Relaxed structures: I4/mmm MoSi2(110) on I4/mmm La2O2Te(103)

6 cells of MoSi2(110) on 3 of La2O2Te(103), with [1-10] along [3-1-1]; the film is strained by +4.2% and +0.3% in the plane and −0.7% along its normal. The learned potential PET-MAD placed the film on the substrate, for up to three pairs of terminations. DFT then relaxed up to 6 Å on each side of the interface, with the rest of the substrate held and the rest of the film rigid, and the same atoms of each slab alone.

The interface (42 La, 36 Mo, 42 O, 72 Si and 21 Te atoms), relaxed in r2SCAN+rVV10:
213
Lattice="2.0565 8.9872 0 -12.339 0 0 0 0 46.08" pbc="T T F"
O -10.281 4.047 6.754
O -6.168 4.047 6.754
O -2.055 4.047 6.754
La -10.285 1.771 7.424
La -6.172 1.771 7.424
La -2.059 1.771 7.424
Te -10.29 7.929 7.42
Te -6.176 7.929 7.42
Te -2.063 7.929 7.42
La -8.232 4.905 7.454
La -4.119 4.905 7.454
La -0.006 4.905 7.454
O -8.227 2.67 8.169
O -4.114 2.67 8.169
O -0.001 2.67 8.169
O -10.282 1.33 9.682
O -6.169 1.33 9.682
O -2.056 1.33 9.682
La -8.228 7.998 10.289
La -4.115 7.998 10.289
La -0.002 7.998 10.289
Te -10.282 5.098 10.364
Te -6.169 5.098 10.364
Te -2.056 5.098 10.364
La -8.227 2.172 10.52
La -4.114 2.172 10.52
La -0.001 2.172 10.52
O -10.283 8.901 11.146
O -6.17 8.901 11.146
O -2.057 8.901 11.146
O -8.226 7.506 12.624
O -4.113 7.506 12.624
O 0 7.506 12.624
La -8.226 5.225 13.299
La -4.113 5.225 13.299
La 0 5.225 13.299
Te -10.283 2.307 13.372
Te -6.17 2.307 13.372
Te -2.057 2.307 13.372
La -10.283 8.375 13.445
La -6.17 8.375 13.445
La -2.057 8.375 13.445
O -10.283 6.094 14.12
O -6.169 6.094 14.12
O -2.056 6.094 14.12
O -8.226 4.683 15.615
O -4.113 4.683 15.615
O 0 4.683 15.615
La -8.226 2.402 16.29
La -4.113 2.402 16.29
La 0 2.402 16.29
La -10.283 5.552 16.436
La -6.17 5.552 16.436
La -2.057 5.552 16.436
Te -8.226 8.47 16.363
Te -4.113 8.47 16.363
Te 0 8.47 16.363
O -10.283 3.271 17.111
O -6.17 3.271 17.111
O -2.057 3.271 17.111
O -8.226 1.859 18.606
O -4.113 1.859 18.606
O 0 1.859 18.606
La -10.283 8.565 19.281
La -6.169 8.565 19.281
La -2.057 8.565 19.281
La -10.283 2.728 19.427
La -6.17 2.728 19.427
La -2.057 2.728 19.427
Te -8.226 5.647 19.354
Te -4.113 5.647 19.354
Te 0 5.647 19.354
O -10.283 0.447 20.101
O -6.17 0.447 20.101
O -2.057 0.447 20.101
O -10.306 8.031 21.601
O -2.05 8.038 21.609
O -6.167 8.067 21.598
La -6.165 5.771 22.221
Te -8.235 2.836 22.335
Te -4.114 2.854 22.327
La -10.298 5.731 22.26
La -2.066 5.722 22.277
La -8.242 8.904 22.404
La -4.101 8.935 22.404
La -0.012 8.886 22.434
Te -0.003 2.749 22.462
O -8.251 6.637 23.006
O -0.028 6.588 23.092
O -4.083 6.673 23.052
O -6.178 5.286 24.487
O -10.267 5.119 24.551
O -2.09 5.158 24.606
La -6.27 2.99 25.145
Te -8.273 0.052 25.304
La -8.228 6.191 25.349
Te -4.118 0.258 25.426
La -10.161 2.905 25.36
La -2.068 2.904 25.388
La 0.016 5.931 25.404
La -4.135 6.234 25.368
Te 1.871 8.759 25.528
O 0.094 3.481 26.046
O -4.33 3.905 26.006
O -8.092 3.978 26.09
Si -4.409 3.888 27.738
Si -11.062 0.508 28.21
Mo 0.454 3.015 28.247
Mo -7.466 4.363 28.232
Si -10.084 4.965 28.236
Si -1.15 7.855 28.231
Mo -6.322 8.913 28.228
Si -1.316 0.959 28.28
Mo -3.926 1.346 28.268
Si -6.552 1.91 28.304
Si -5.604 6.271 28.26
Si -8.133 6.95 28.333
Mo 1.549 7.456 28.267
Si -3.664 8.332 28.269
Si -9.195 2.385 28.37
Si -2.134 3.445 28.389
Mo -2.849 5.903 28.42
Si -0.282 5.511 28.455
Si -9.682 0.17 30.448
Si -5.204 1.672 30.447
Si -6.055 4.142 30.406
Si -8.652 4.658 30.444
Si -5.038 8.649 30.448
Mo 0.017 0.694 30.491
Si -2.655 1.162 30.469
Mo -7.88 2.148 30.496
Si -10.54 2.672 30.482
Si -0.765 3.166 30.504
Mo -3.409 3.638 30.548
Mo 1.063 5.163 30.523
Si -1.623 5.675 30.545
Si -4.207 6.135 30.472
Mo -6.842 6.658 30.474
Si -9.509 7.174 30.462
Si 0.255 7.677 30.457
Mo -2.389 8.17 30.531
Si -11.035 0.42 32.731
Si -1.284 0.919 32.73
Mo -3.936 1.413 32.743
Si -6.574 1.915 32.727
Si -9.167 2.412 32.735
Mo 0.531 2.919 32.744
Si -2.131 3.412 32.727
Si -4.731 3.908 32.736
Mo -7.357 4.414 32.721
Si -9.991 4.915 32.744
Si -0.256 5.414 32.749
Mo -2.909 5.912 32.749
Si -5.55 6.407 32.731
Si -8.143 6.907 32.727
Mo 1.554 7.409 32.732
Si -1.093 7.913 32.736
Si -3.693 8.405 32.728
Mo -6.34 8.899 32.727
Si -9.68 0.168 34.978
Mo 0.009 0.666 34.977
Si -2.641 1.165 34.977
Si -5.225 1.666 34.978
Mo -7.874 2.164 34.977
Si -10.524 2.663 34.977
Si -0.769 3.164 34.978
Mo -3.419 3.662 34.977
Si -6.068 4.16 34.977
Si -8.652 4.662 34.978
Mo 1.037 5.159 34.977
Si -1.613 5.658 34.977
Si -4.196 6.16 34.978
Mo -6.846 6.657 34.977
Si -9.496 7.156 34.977
Si 0.259 7.657 34.978
Mo -2.39 8.155 34.977
Si -5.04 8.654 34.977
Si -11.038 0.416 37.223
Si -1.284 0.917 37.223
Mo -3.934 1.415 37.181
Si -6.583 1.914 37.223
Si -9.168 2.414 37.223
Mo 0.522 2.913 37.181
Si -2.127 3.412 37.223
Si -4.712 3.912 37.223
Mo -7.361 4.41 37.181
Si -10.01 4.91 37.223
Si -0.256 5.41 37.223
Mo -2.905 5.908 37.181
Si -5.554 6.408 37.223
Si -8.139 6.908 37.223
Mo 1.55 7.406 37.181
Si -1.099 7.906 37.223
Si -3.683 8.406 37.223
Mo -6.333 8.904 37.181
Mo 0.01 0.67 39.343
Mo -7.873 2.167 39.343
Mo -3.418 3.665 39.343
Mo 1.038 5.163 39.343
Mo -6.845 6.661 39.343
Mo -2.389 8.159 39.343
Si -9.679 0.181 39.428
Si -2.643 1.158 39.424
Si -5.223 1.679 39.428
Si -10.526 2.656 39.424
Si -0.767 3.177 39.428
Si -6.071 4.154 39.424
Si -8.651 4.675 39.428
Si -1.615 5.652 39.424
Si -4.195 6.173 39.428
Si -9.498 7.149 39.424
Si 0.261 7.671 39.428
Si -5.042 8.647 39.424

The strained slab of I4/mmm MoSi2(110) alone (36 Mo and 72 Si atoms), relaxed in r2SCAN+rVV10:
108
Lattice="2.0565 8.9872 0 -12.339 0 0 0 0 25.6" pbc="T T F"
Si -11.107 0.42 7.189
Si -1.254 0.952 7.189
Si -6.651 1.918 7.189
Si -9.137 2.45 7.189
Si -2.195 3.416 7.189
Si -4.681 3.948 7.189
Si -10.079 4.914 7.189
Si -0.226 5.446 7.189
Si -5.623 6.412 7.189
Si -8.109 6.944 7.189
Si -1.167 7.91 7.189
Si -3.653 8.442 7.189
Mo -3.953 1.435 7.279
Mo 0.503 2.933 7.279
Mo -7.38 4.431 7.279
Mo -2.924 5.929 7.279
Mo 1.532 7.427 7.279
Mo -6.352 8.925 7.279
Si -9.697 0.187 9.403
Mo -0.011 0.686 9.449
Si -2.663 1.185 9.403
Si -5.242 1.685 9.403
Mo -7.894 2.184 9.449
Si -10.547 2.683 9.403
Si -0.786 3.183 9.403
Mo -3.438 3.682 9.449
Si -6.091 4.181 9.403
Si -8.669 4.681 9.403
Mo 1.018 5.18 9.449
Si -1.635 5.679 9.403
Si -4.213 6.179 9.403
Mo -6.866 6.678 9.449
Si -9.518 7.177 9.403
Si 0.242 7.677 9.403
Mo -2.41 8.176 9.449
Si -5.063 8.675 9.403
Si -11.047 0.437 11.67
Si -1.313 0.936 11.67
Mo -3.953 1.435 11.674
Si -6.591 1.935 11.67
Si -9.197 2.433 11.67
Mo 0.503 2.933 11.674
Si -2.136 3.433 11.67
Si -4.741 3.931 11.67
Mo -7.38 4.431 11.674
Si -10.019 4.931 11.67
Si -0.285 5.429 11.67
Mo -2.924 5.929 11.674
Si -5.563 6.429 11.67
Si -8.168 6.927 11.67
Mo 1.532 7.427 11.674
Si -1.107 7.927 11.67
Si -3.712 8.425 11.67
Mo -6.352 8.925 11.674
Si -9.7 0.189 13.913
Mo -0.011 0.686 13.912
Si -2.66 1.185 13.912
Si -5.244 1.686 13.913
Mo -7.894 2.184 13.912
Si -10.544 2.683 13.912
Si -0.788 3.184 13.913
Mo -3.438 3.682 13.912
Si -6.088 4.181 13.912
Si -8.672 4.682 13.913
Mo 1.018 5.18 13.912
Si -1.632 5.679 13.912
Si -4.216 6.18 13.913
Mo -6.866 6.678 13.912
Si -9.516 7.176 13.912
Si 0.24 7.678 13.913
Mo -2.41 8.175 13.912
Si -5.06 8.674 13.912
Mo -3.953 1.435 16.116
Mo 0.503 2.933 16.116
Mo -7.381 4.431 16.116
Mo -2.925 5.929 16.116
Mo 1.531 7.427 16.116
Mo -6.352 8.925 16.116
Si -11.058 0.437 16.158
Si -1.304 0.937 16.158
Si -6.602 1.935 16.158
Si -9.187 2.435 16.158
Si -2.146 3.432 16.158
Si -4.731 3.933 16.158
Si -10.03 4.93 16.158
Si -0.275 5.431 16.158
Si -5.574 6.428 16.158
Si -8.159 6.929 16.158
Si -1.118 7.926 16.158
Si -3.703 8.426 16.158
Mo -0.01 0.69 18.278
Mo -7.893 2.188 18.278
Mo -3.437 3.686 18.278
Mo 1.019 5.184 18.278
Mo -6.865 6.681 18.278
Mo -2.409 8.179 18.278
Si -9.698 0.202 18.363
Si -2.663 1.178 18.358
Si -5.243 1.7 18.363
Si -10.546 2.676 18.358
Si -0.787 3.198 18.363
Si -6.09 4.174 18.358
Si -8.67 4.696 18.363
Si -1.634 5.672 18.358
Si -4.214 6.193 18.363
Si -9.518 7.17 18.358
Si 0.241 7.691 18.363
Si -5.062 8.668 18.358
